Relaxed surfaces of Ca5V3O13 (P-1)

Miller indices refer to the conventional cell with roughly a = 9.7 Å, b = 9.7 Å, c = 6.9 Å, alpha = 89.2°, beta = 91.1°, gamma = 120.2°. A slab's termination, or an adsorbate's site, needn't be the most stable one. Unless it was free, the lattice is the bulk crystal's, which may come from another functional.

A (001) slab (20 Ca, 52 O and 12 V atoms), relaxed in r2SCAN+U with the first 48 atoms held:
84
Lattice="9.6086 0 0 4.69 8.4456 0 0 0 28.9882" pbc="T T F"
O 6.554 0.564 9.392
O 2.41 2.057 9.484
Ca 4.845 2.335 9.774
Ca 9.672 5.77 9.802
O 12.107 6.048 10.093
O 7.963 7.541 10.185
O 9.009 2.447 10.377
O 4.903 8.199 10.533
O 4.28 4.119 11.214
O 8.031 4.899 11.314
Ca 12.229 8.234 11.344
Ca 5.954 6.165 11.4
Ca 1.327 1.821 11.541
O 6.519 2.392 11.503
V 8.032 3.182 11.537
V 2.932 5.117 11.467
O 3.864 1.301 11.708
V 8.491 8.037 11.721
O 11.158 4.206 11.908
O 9.999 7.21 11.917
O 13.028 6.317 12.586
O 7.278 7.535 12.81
O 8.818 2.921 13.012
Ca 5.005 2.722 13.172
Ca 9.621 5.213 13.317
O 5.807 5.014 13.476
O 7.347 0.4 13.679
O 1.597 1.617 13.903
O 4.627 0.725 14.572
O 3.468 3.729 14.581
O 10.761 6.633 14.781
V 10.824 8.343 14.768
Ca 3.69 6.114 14.948
V 2.084 2.817 15.022
V 6.594 4.752 14.951
O 8.107 5.543 14.986
Ca 8.672 1.77 15.089
Ca 7.087 8.146 15.144
O 6.595 3.036 15.174
O 10.345 3.816 15.275
O 4.804 8.182 15.956
O 5.616 5.488 16.112
O 6.662 0.393 16.304
O 2.519 1.886 16.396
Ca 4.954 2.165 16.686
Ca 9.781 5.6 16.714
O 12.216 5.878 17.005
O 8.072 7.371 17.097
Ca 5.196 2.81 6.53
O 5.587 5.154 6.569
O 6.957 1.032 6.718
O 1.268 1.685 7.116
O 3.348 3.759 7.52
O 4.432 0.874 7.704
O 10.915 6.906 7.69
V 6.015 0.126 7.822
V 6.519 5.065 7.992
O 7.917 5.994 7.969
V 1.911 2.928 8.078
Ca 3.531 6.09 8.062
Ca 8.587 1.909 8.23
O 6.622 3.331 8.279
Ca 6.883 8.323 8.388
O 10.232 3.936 8.453
O 14.206 8.329 9.064
O 5.506 5.72 9.191
O 9.119 2.214 17.297
O 5.109 8.051 17.425
O 4.394 3.999 18.036
Ca 12.433 8.057 18.101
O 8.004 4.604 18.21
Ca 6.039 6.025 18.26
Ca 1.485 1.845 18.427
V 3.106 5.006 18.411
O 6.708 1.94 18.519
V 8.107 2.87 18.496
V 8.611 7.809 18.667
O 3.71 1.028 18.799
O 10.194 7.061 18.785
O 11.278 4.175 18.968
O 3.748 6.25 19.373
O 7.668 6.903 19.771
O 9.038 2.782 19.919
Ca 9.43 5.124 19.959

A (001) slab with H added as an adsorbate (20 Ca, 1 H, 52 O and 12 V atoms, net moment 1 μB), relaxed in r2SCAN+U with the first 25 atoms held:
85
Lattice="9.6086 0 0 4.69 8.4456 0 0 0 28.9882" pbc="T T F"
Ca 5.196 2.81 6.529
O 5.587 5.154 6.568
O 6.957 1.032 6.718
O 1.268 1.685 7.116
O 3.348 3.759 7.52
O 4.432 0.874 7.704
O 10.915 6.906 7.69
V 6.015 0.126 7.822
V 6.519 5.065 7.992
O 7.917 5.994 7.968
V 1.911 2.928 8.077
Ca 3.531 6.09 8.062
Ca 8.587 1.909 8.229
O 6.622 3.331 8.278
Ca 6.883 8.323 8.388
O 10.232 3.936 8.453
O 14.206 8.329 9.064
O 5.506 5.72 9.191
O 6.554 0.564 9.391
O 2.41 2.057 9.483
Ca 4.845 2.335 9.774
Ca 9.672 5.77 9.802
O 12.107 6.048 10.093
O 7.963 7.541 10.185
O 9.009 2.447 10.376
O 4.962 8.218 10.526
O 4.283 4.114 11.175
O 8.051 4.907 11.259
Ca 12.286 8.245 11.278
Ca 5.974 6.159 11.391
O 6.519 2.407 11.487
V 8.028 3.198 11.523
V 2.956 5.12 11.461
Ca 1.357 1.857 11.553
O 3.846 1.309 11.711
V 8.494 8.038 11.727
O 11.178 4.225 11.923
O 10.014 7.219 11.896
O 13.114 6.337 12.538
O 7.312 7.505 12.827
O 8.811 2.978 13.015
Ca 5.02 2.687 13.182
Ca 9.619 5.253 13.263
O 5.935 4.882 13.403
O 7.36 0.455 13.642
O 1.566 1.594 13.974
O 3.394 3.775 14.421
O 4.638 0.689 14.506
O 10.83 6.62 14.703
V 10.836 8.343 14.7
V 6.656 4.747 14.929
Ca 3.7 6.079 14.852
V 2.118 2.814 15.031
O 8.196 5.473 14.985
Ca 8.677 1.846 15.072
O 6.573 3.065 15.332
Ca 7.042 8.107 15.349
O 10.357 3.738 15.42
O 4.647 8.176 15.949
O 5.718 5.702 15.959
O 6.633 0.38 16.258
O 2.687 1.937 16.41
Ca 9.872 5.698 16.654
Ca 5.057 2.052 16.904
O 12.32 5.816 16.916
O 8.254 7.394 17.182
O 5.444 8.112 17.22
O 9.038 1.981 17.376
Ca 12.732 8.06 17.839
O 4.613 4.046 17.981
O 8.117 4.503 18.182
Ca 6.267 6.022 18.19
V 3.281 5.017 18.338
Ca 1.527 1.886 18.367
V 8.134 2.798 18.568
O 6.688 1.937 18.708
O 10.399 6.884 18.759
V 8.85 7.703 18.829
O 3.767 1.155 18.962
O 11.543 4.115 19.008
O 3.952 6.309 19.215
H 4.33 1.664 19.556
O 9.17 2.739 19.923
Ca 9.627 5.024 19.946
O 7.896 6.746 19.904

A (001) slab with H added as an adsorbate (20 Ca, 1 H, 52 O and 12 V atoms, net moment 1 μB), relaxed in r2SCAN+U with the first 25 atoms held:
85
Lattice="9.6086 0 0 4.69 8.4456 0 0 0 28.9882" pbc="T T F"
Ca 5.196 2.81 6.529
O 5.587 5.154 6.568
O 6.957 1.032 6.718
O 1.268 1.685 7.116
O 3.348 3.759 7.52
O 4.432 0.874 7.704
O 10.915 6.906 7.69
V 6.015 0.126 7.822
V 6.519 5.065 7.992
O 7.917 5.994 7.968
V 1.911 2.928 8.077
Ca 3.531 6.09 8.062
Ca 8.587 1.909 8.229
O 6.622 3.331 8.278
Ca 6.883 8.323 8.388
O 10.232 3.936 8.453
O 14.206 8.329 9.064
O 5.506 5.72 9.191
O 6.554 0.564 9.391
O 2.41 2.057 9.483
Ca 4.845 2.335 9.774
Ca 9.672 5.77 9.802
O 12.107 6.048 10.093
O 7.963 7.541 10.185
O 9.009 2.447 10.376
O 4.967 8.22 10.525
O 4.268 4.108 11.169
O 8.05 4.899 11.247
Ca 12.293 8.255 11.283
Ca 5.971 6.148 11.386
Ca 1.354 1.867 11.532
O 6.521 2.385 11.489
V 8.024 3.192 11.53
V 2.951 5.124 11.465
O 3.834 1.306 11.694
V 8.494 8.037 11.725
O 11.157 4.246 11.913
O 10.016 7.221 11.879
O 3.525 6.347 12.53
O 7.313 7.479 12.826
O 8.798 2.98 13.029
Ca 5.011 2.665 13.175
Ca 9.592 5.273 13.247
O 6.007 4.802 13.353
O 7.382 0.45 13.692
O 1.594 1.613 13.924
O 3.368 3.844 14.335
O 4.619 0.626 14.399
O 10.815 6.615 14.71
V 10.818 8.343 14.709
Ca 3.641 6.149 14.85
V 6.649 4.731 14.913
V 2.151 2.835 14.973
O 8.204 5.421 15.002
Ca 8.667 1.902 15.157
Ca 7.018 8.121 15.236
O 6.548 3.08 15.41
O 10.384 3.707 15.455
O 5.684 5.743 15.872
O 4.626 8.235 15.929
O 6.559 0.4 16.281
O 2.794 1.951 16.313
Ca 9.865 5.644 16.668
O 12.271 5.924 16.946
Ca 5.089 2.101 17.098
O 8.183 7.331 17.114
O 5.478 8.127 17.157
O 9.116 2.004 17.555
Ca 12.739 8.224 17.86
O 4.545 4.159 18.011
Ca 6.198 6.023 18.102
Ca 1.649 1.917 18.227
O 8.188 4.621 18.2
V 3.195 5.123 18.371
V 8.041 2.894 18.64
O 6.725 1.834 18.748
V 8.687 7.817 18.681
O 3.752 1.052 18.812
O 10.266 7.13 18.824
O 11.403 4.231 18.973
O 3.84 6.409 19.263
O 7.737 6.907 19.765
Ca 9.551 5.255 19.967
O 8.83 3.107 20.42
H 8.319 2.663 21.1

A (001) slab with H added as an adsorbate (20 Ca, 1 H, 52 O and 12 V atoms, net moment 1 μB), relaxed in r2SCAN+U with the first 25 atoms held:
85
Lattice="9.6086 0 0 4.69 8.4456 0 0 0 28.9882" pbc="T T F"
Ca 5.196 2.81 6.529
O 5.587 5.154 6.568
O 6.957 1.032 6.718
O 1.268 1.685 7.116
O 3.348 3.759 7.52
O 4.432 0.874 7.704
O 10.915 6.906 7.69
V 6.015 0.126 7.822
V 6.519 5.065 7.992
O 7.917 5.994 7.968
V 1.911 2.928 8.077
Ca 3.531 6.09 8.062
Ca 8.587 1.909 8.229
O 6.622 3.331 8.278
Ca 6.883 8.323 8.388
O 10.232 3.936 8.453
O 14.206 8.329 9.064
O 5.506 5.72 9.191
O 6.554 0.564 9.391
O 2.41 2.057 9.483
Ca 4.845 2.335 9.774
Ca 9.672 5.77 9.802
O 12.107 6.048 10.093
O 7.963 7.541 10.185
O 9.009 2.447 10.376
O 4.969 8.219 10.524
O 4.276 4.111 11.169
O 8.059 4.904 11.26
Ca 12.294 8.253 11.278
Ca 5.977 6.153 11.384
Ca 1.354 1.861 11.541
O 6.518 2.401 11.487
V 8.028 3.193 11.532
V 2.955 5.122 11.462
O 3.846 1.305 11.704
V 8.495 8.037 11.725
O 11.172 4.233 11.919
O 10.014 7.222 11.892
O 13.127 6.343 12.532
O 7.311 7.496 12.828
O 8.8 2.97 13.027
Ca 5.017 2.677 13.181
Ca 9.61 5.255 13.254
O 5.974 4.843 13.365
O 7.364 0.461 13.658
O 1.604 1.609 13.936
O 3.385 3.814 14.391
O 4.629 0.673 14.483
O 10.825 6.619 14.702
V 10.831 8.344 14.7
Ca 3.671 6.125 14.846
V 6.654 4.744 14.908
V 2.133 2.826 15.001
O 8.204 5.439 14.987
Ca 8.645 1.884 15.174
Ca 7.012 8.12 15.26
O 6.542 3.079 15.365
O 10.36 3.717 15.426
O 5.706 5.741 15.895
O 4.658 8.222 15.936
O 6.625 0.393 16.256
O 2.719 1.946 16.369
Ca 9.888 5.648 16.657
Ca 5.049 2.049 16.945
O 12.309 5.877 16.925
O 8.223 7.345 17.113
O 5.478 8.122 17.188
O 9.01 1.969 17.518
Ca 12.757 8.169 17.866
O 4.623 4.085 17.97
Ca 6.24 6.005 18.12
O 8.241 4.63 18.162
Ca 1.573 1.892 18.316
V 3.276 5.061 18.33
V 8.17 2.955 18.729
V 8.736 7.8 18.686
O 3.839 1.047 18.826
O 6.716 1.683 18.788
O 10.312 7.097 18.815
O 11.503 4.194 18.968
O 3.931 6.343 19.222
H 6.041 1.736 19.472
O 7.776 6.901 19.763
Ca 9.651 5.19 19.984
O 9.063 2.999 20.178

A (001) slab (20 Ca, 52 O and 12 V atoms), relaxed in r2SCAN+U with the first 25 atoms held:
84
Lattice="9.6086 0 0 4.69 8.4456 0 0 0 28.9882" pbc="T T F"
Ca 5.196 2.81 6.529
O 5.587 5.154 6.568
O 6.957 1.032 6.718
O 1.268 1.685 7.116
O 3.348 3.759 7.52
O 4.432 0.874 7.704
O 10.915 6.906 7.69
V 6.015 0.126 7.822
V 6.519 5.065 7.992
O 7.917 5.994 7.968
V 1.911 2.928 8.077
Ca 3.531 6.09 8.062
Ca 8.587 1.909 8.229
O 6.622 3.331 8.278
Ca 6.883 8.323 8.388
O 10.232 3.936 8.453
O 14.206 8.329 9.064
O 5.506 5.72 9.191
O 6.554 0.564 9.391
O 2.41 2.057 9.483
Ca 4.845 2.335 9.774
Ca 9.672 5.77 9.802
O 12.107 6.048 10.093
O 7.963 7.541 10.185
O 9.009 2.447 10.376
O 4.959 8.219 10.527
O 4.279 4.114 11.167
O 8.05 4.902 11.246
Ca 12.282 8.251 11.284
Ca 5.97 6.15 11.387
Ca 1.357 1.862 11.55
O 6.521 2.39 11.487
V 8.024 3.195 11.521
V 2.957 5.121 11.461
O 3.839 1.305 11.705
V 8.488 8.035 11.729
O 11.174 4.23 11.915
O 10.008 7.216 11.892
O 13.127 6.343 12.534
O 7.295 7.496 12.824
O 8.817 2.975 13.01
Ca 5.027 2.654 13.191
Ca 9.619 5.252 13.259
O 5.994 4.814 13.362
O 7.348 0.472 13.682
O 1.585 1.601 13.982
O 4.6 0.625 14.45
O 3.398 3.805 14.375
O 10.825 6.62 14.706
V 10.808 8.344 14.72
Ca 3.665 6.114 14.845
V 6.659 4.728 14.913
V 2.152 2.835 15.022
O 8.207 5.434 14.994
Ca 8.697 1.881 15.068
Ca 7.005 8.116 15.28
O 6.565 3.067 15.381
O 10.39 3.766 15.391
O 5.702 5.731 15.888
O 4.616 8.209 15.928
O 6.552 0.375 16.298
O 2.74 1.99 16.409
Ca 9.889 5.662 16.645
O 12.297 5.904 16.933
Ca 5.108 2.087 17.109
O 8.172 7.281 17.149
O 5.442 8.114 17.177
O 9.174 2.052 17.378
Ca 12.749 8.168 17.841
O 4.607 4.145 17.996
Ca 6.209 6.002 18.127
O 8.152 4.543 18.203
Ca 1.65 1.926 18.41
V 3.26 5.109 18.351
V 8.25 2.836 18.575
O 6.848 1.913 18.701
V 8.715 7.752 18.711
O 3.798 0.992 18.84
O 10.288 7.038 18.805
O 11.508 4.224 18.998
O 3.91 6.399 19.232
O 7.781 6.831 19.794
O 9.256 2.812 19.95
Ca 9.609 5.117 19.962
